Relaxed surfaces of TeSe2 (P-3m1)

Miller indices refer to the conventional cell with roughly a = 3.9 Å, c = 6.0 Å. A slab's termination, or an adsorbate's site, needn't be the most stable one. Unless it was free, the lattice is the bulk crystal's, which may come from another functional.

A (0001) slab (6 Se and 3 Te atoms), relaxed in r2SCAN+rVV10:
9
Lattice="3.9443 0 0 -1.9721 3.4158 0 0 0 29.8048" pbc="T T F"
Se 1.972 1.139 7.19
Te 0 0 8.845
Se 0 2.277 10.513
Se 1.972 1.139 13.234
Te 0 0 14.902
Se 0 2.277 16.571
Se 1.972 1.139 19.292
Te 0 0 20.96
Se 0 2.277 22.615
